Relaxed structures from a DFT study of Co at the Σ11 (332)[1-10] symmetric tilt grain boundary in fcc Cu

They can include metastable forms and reference structures, such as a clean host or a free molecule. Learned potentials proposed many of the starting structures, and made any amorphous part.

A bicrystal and its third vector (CoCu247, net moment 1.9 μB), relaxed in r2SCAN:
248
Lattice="10.1135 0 0 5.0567 11.8591 0 -0.0001 0.0001 24.1398" pbc="T T T"
Cu 1.264 0.14 0.598
Cu 3.792 0.139 0.598
Cu 6.32 0.139 0.598
Cu 8.848 0.14 0.598
Cu 2.528 2.31 0.653
Cu 5.056 2.31 0.653
Cu 7.584 2.31 0.653
Cu 10.113 2.31 0.653
Cu 3.792 4.413 1.07
Cu 6.32 4.413 1.07
Cu 8.849 4.413 1.071
Cu 11.377 4.413 1.071
Cu 5.056 6.719 1.408
Cu 7.584 6.718 1.409
Cu 10.113 6.718 1.409
Cu 12.641 6.718 1.409
Cu 6.32 8.963 1.488
Cu 8.848 8.964 1.487
Cu 11.377 8.964 1.487
Cu 13.905 8.963 1.488
Cu 5.056 10.943 2.372
Cu 7.584 10.944 2.373
Cu 10.113 10.944 2.374
Cu 12.641 10.944 2.373
Cu 1.264 1.305 2.705
Cu 3.792 1.306 2.705
Cu 6.32 1.306 2.705
Cu 8.848 1.305 2.705
Cu 2.528 3.452 2.991
Cu 5.056 3.452 2.992
Cu 7.584 3.452 2.991
Cu 10.113 3.451 2.992
Cu 3.792 5.655 3.296
Cu 6.32 5.655 3.296
Cu 8.848 5.655 3.297
Cu 11.377 5.655 3.297
Cu 5.056 7.889 3.574
Cu 7.585 7.889 3.574
Cu 10.113 7.889 3.574
Cu 12.64 7.889 3.574
Cu 6.32 9.938 4.197
Cu 8.849 9.939 4.198
Cu 11.377 9.939 4.198
Cu 13.905 9.938 4.197
Cu 2.528 0.229 4.627
Cu 5.056 0.229 4.628
Cu 7.584 0.229 4.627
Cu 10.113 0.228 4.625
Cu 1.264 2.408 4.927
Cu 3.792 2.408 4.929
Cu 6.32 2.408 4.929
Cu 8.848 2.408 4.927
Cu 2.528 4.594 5.214
Cu 5.056 4.594 5.214
Cu 7.584 4.594 5.214
Cu 10.113 4.594 5.214
Cu 3.792 6.788 5.52
Cu 6.32 6.788 5.52
Cu 8.849 6.788 5.521
Cu 11.376 6.788 5.521
Cu 5.056 8.896 6.034
Cu 7.585 8.896 6.034
Cu 10.113 8.896 6.035
Cu 12.641 8.896 6.034
Cu 6.32 11.002 6.548
Cu 8.848 11.004 6.55
Cu 11.377 11.004 6.55
Cu 13.905 11.002 6.548
Cu 2.526 1.339 6.857
Cu 5.056 1.338 6.855
Cu 7.585 1.339 6.857
Cu 10.113 1.337 6.853
Cu 3.793 3.525 7.141
Cu 6.319 3.525 7.141
Cu 8.847 3.524 7.141
Cu 11.378 3.524 7.141
Cu 2.529 5.705 7.442
Cu 5.056 5.704 7.443
Cu 7.583 5.705 7.442
Cu 10.113 5.701 7.443
Cu 3.792 7.854 7.87
Cu 6.32 7.854 7.87
Cu 8.849 7.852 7.87
Cu 11.376 7.852 7.87
Cu 5.056 9.901 8.496
Cu 7.585 9.901 8.496
Cu 10.113 9.901 8.496
Cu 12.64 9.901 8.496
Cu 1.265 0.276 8.773
Cu 3.793 0.277 8.774
Cu 6.319 0.277 8.774
Cu 8.847 0.276 8.773
Cu 2.53 2.482 9.081
Cu 5.056 2.482 9.079
Cu 7.582 2.482 9.081
Co 10.112 2.478 9.085
Cu 3.793 4.63 9.365
Cu 6.319 4.63 9.365
Cu 8.848 4.631 9.365
Cu 11.377 4.631 9.365
Cu 5.056 6.851 9.695
Cu 7.584 6.851 9.695
Cu 10.113 6.852 9.696
Cu 12.642 6.851 9.695
Cu 3.792 8.831 10.583
Cu 6.319 8.831 10.583
Cu 8.848 8.828 10.586
Cu 11.377 8.828 10.586
Cu 5.056 11.077 10.661
Cu 7.585 11.072 10.662
Cu 10.113 11.074 10.662
Cu 12.64 11.072 10.662
Cu 1.269 1.518 11.007
Cu 3.795 1.521 11.002
Cu 6.317 1.521 11.002
Cu 8.843 1.518 11.007
Cu 2.526 3.625 11.415
Cu 5.056 3.626 11.417
Cu 7.586 3.625 11.415
Cu 10.113 3.624 11.417
Cu 3.792 5.797 11.472
Cu 6.32 5.797 11.472
Cu 8.848 5.797 11.472
Cu 11.377 5.797 11.472
Cu 5.056 9.55 12.724
Cu 7.584 9.551 12.725
Cu 10.112 9.553 12.725
Cu 12.641 9.551 12.724
Cu 6.32 11.718 12.67
Cu 8.847 11.723 12.668
Cu 11.378 11.723 12.668
Cu 13.905 11.717 12.67
Cu 3.791 7.448 13.144
Cu 6.32 7.448 13.144
Cu 8.849 7.449 13.142
Cu 11.376 7.449 13.142
Cu 2.528 5.145 13.479
Cu 5.056 5.144 13.478
Cu 7.584 5.145 13.479
Cu 10.113 5.146 13.48
Cu 1.263 2.902 13.562
Cu 3.791 2.899 13.555
Cu 6.32 2.899 13.555
Cu 8.848 2.902 13.562
Cu 2.526 0.92 14.442
Cu 5.056 0.919 14.444
Cu 7.585 0.92 14.442
Cu 10.112 0.919 14.443
Cu 6.319 10.556 14.778
Cu 8.848 10.557 14.776
Cu 11.377 10.557 14.776
Cu 13.905 10.556 14.778
Cu 5.056 8.41 15.064
Cu 7.584 8.411 15.063
Cu 10.112 8.411 15.063
Cu 12.641 8.411 15.063
Cu 3.792 6.207 15.369
Cu 6.319 6.207 15.369
Cu 8.848 6.208 15.369
Cu 11.377 6.208 15.369
Cu 2.528 3.974 15.646
Cu 5.056 3.973 15.645
Cu 7.583 3.974 15.646
Cu 10.112 3.975 15.646
Cu 1.263 1.925 16.268
Cu 3.791 1.924 16.267
Cu 6.32 1.924 16.267
Cu 8.848 1.925 16.268
Cu 5.056 11.634 16.697
Cu 7.584 11.634 16.696
Cu 10.112 11.634 16.697
Cu 12.641 11.634 16.696
Cu 6.32 9.454 17
Cu 8.849 9.454 16.999
Cu 11.376 9.454 16.999
Cu 13.905 9.454 17
Cu 5.056 7.268 17.287
Cu 7.584 7.269 17.286
Cu 10.112 7.269 17.287
Cu 12.641 7.269 17.286
Cu 3.792 5.075 17.592
Cu 6.32 5.074 17.592
Cu 8.848 5.075 17.592
Cu 11.377 5.075 17.592
Cu 2.527 2.967 18.105
Cu 5.056 2.966 18.104
Cu 7.584 2.967 18.105
Cu 10.112 2.966 18.105
Cu 1.263 0.859 18.619
Cu 3.791 0.859 18.619
Cu 6.32 0.859 18.619
Cu 8.848 0.859 18.619
Cu 5.056 10.524 18.925
Cu 7.584 10.524 18.925
Cu 10.112 10.524 18.925
Cu 12.641 10.524 18.925
Cu 3.792 8.338 19.213
Cu 6.32 8.338 19.213
Cu 8.848 8.339 19.212
Cu 11.377 8.339 19.212
Cu 5.056 6.159 19.514
Cu 7.584 6.159 19.514
Cu 10.112 6.159 19.514
Cu 12.641 6.159 19.514
Cu 3.792 4.009 19.942
Cu 6.32 4.009 19.942
Cu 8.848 4.009 19.942
Cu 11.377 4.009 19.942
Cu 2.527 1.96 20.565
Cu 5.056 1.96 20.565
Cu 7.584 1.96 20.565
Cu 10.112 1.96 20.566
Cu 6.32 11.585 20.843
Cu 8.848 11.585 20.843
Cu 11.377 11.585 20.843
Cu 13.905 11.585 20.843
Cu 5.056 9.382 21.149
Cu 7.584 9.382 21.149
Cu 10.112 9.382 21.149
Cu 12.641 9.382 21.149
Cu 3.792 7.236 21.435
Cu 6.32 7.236 21.435
Cu 8.848 7.235 21.435
Cu 11.377 7.235 21.435
Cu 2.527 5.014 21.766
Cu 5.056 5.015 21.766
Cu 7.584 5.014 21.766
Cu 10.112 5.015 21.766
Cu 2.528 0.789 22.731
Cu 5.056 0.789 22.731
Cu 7.584 0.789 22.731
Cu 10.112 0.789 22.731
Cu 3.791 3.034 22.652
Cu 6.32 3.034 22.652
Cu 8.848 3.034 22.653
Cu 11.377 3.034 22.653
Cu 6.32 10.343 23.07
Cu 8.848 10.343 23.07
Cu 11.377 10.343 23.07
Cu 13.905 10.343 23.07
Cu 3.791 6.068 23.542
Cu 6.32 6.068 23.542
Cu 8.848 6.068 23.542
Cu 11.376 6.068 23.542
Cu 5.056 8.239 23.487
Cu 7.584 8.239 23.487
Cu 10.112 8.239 23.486
Cu 12.641 8.239 23.487

A bicrystal and its third vector (CoCu61, net moment 1.8 μB), relaxed in r2SCAN:
62
Lattice="2.5284 0 0.0005 0 11.8591 -0.0001 0.0043 -0.0002 24.1363" pbc="T T T"
Cu 1.265 0.144 0.597
Cu 0.001 2.316 0.652
Cu 1.266 4.418 1.076
Cu 0 6.721 1.41
Cu 1.265 8.964 1.493
Cu 0.001 10.947 2.371
Cu 1.266 1.307 2.704
Cu 0.002 3.451 2.992
Cu 1.265 5.655 3.297
Cu 0.002 7.886 3.577
Cu 1.266 9.937 4.194
Cu 0.002 0.228 4.624
Cu 1.266 2.407 4.926
Cu 2.529 4.594 5.214
Cu 1.266 6.785 5.52
Cu 0.002 8.894 6.032
Cu 1.267 11.001 6.544
Cu 0.003 1.339 6.856
Cu 1.262 3.522 7.14
Cu 0.001 5.701 7.442
Cu 1.267 7.851 7.868
Cu 0.004 9.899 8.491
Cu 1.271 0.276 8.769
Co 0.005 2.479 9.085
Cu 1.265 4.63 9.368
Cu 0.005 6.851 9.694
Cu 1.269 8.829 10.578
Cu 0.006 11.07 10.657
Cu 1.275 1.514 11.008
Cu 0.007 3.621 11.412
Cu 1.271 5.798 11.473
Cu 0.007 9.541 12.723
Cu 1.27 11.707 12.667
Cu 1.272 7.441 13.152
Cu 0.007 5.143 13.481
Cu 1.271 2.905 13.568
Cu 0.007 0.915 14.435
Cu 1.271 10.552 14.776
Cu 0.007 8.409 15.065
Cu 1.271 6.207 15.373
Cu 0.007 3.977 15.651
Cu 1.271 1.925 16.261
Cu 0.008 11.634 16.691
Cu 1.272 9.454 16.999
Cu 0.007 7.27 17.289
Cu 1.272 5.076 17.595
Cu 0.008 2.966 18.101
Cu 1.272 0.859 18.614
Cu 0.008 10.526 18.921
Cu 1.272 8.341 19.213
Cu 0.008 6.161 19.516
Cu 1.272 4.008 19.94
Cu 0.008 1.959 20.558
Cu 1.272 11.586 20.837
Cu 0.008 9.384 21.146
Cu 1.272 7.24 21.436
Cu 0.008 5.018 21.763
Cu 1.273 3.037 22.644
Cu 0.009 0.793 22.725
Cu 1.272 10.349 23.063
Cu 1.273 6.07 23.54
Cu 0.008 8.244 23.485
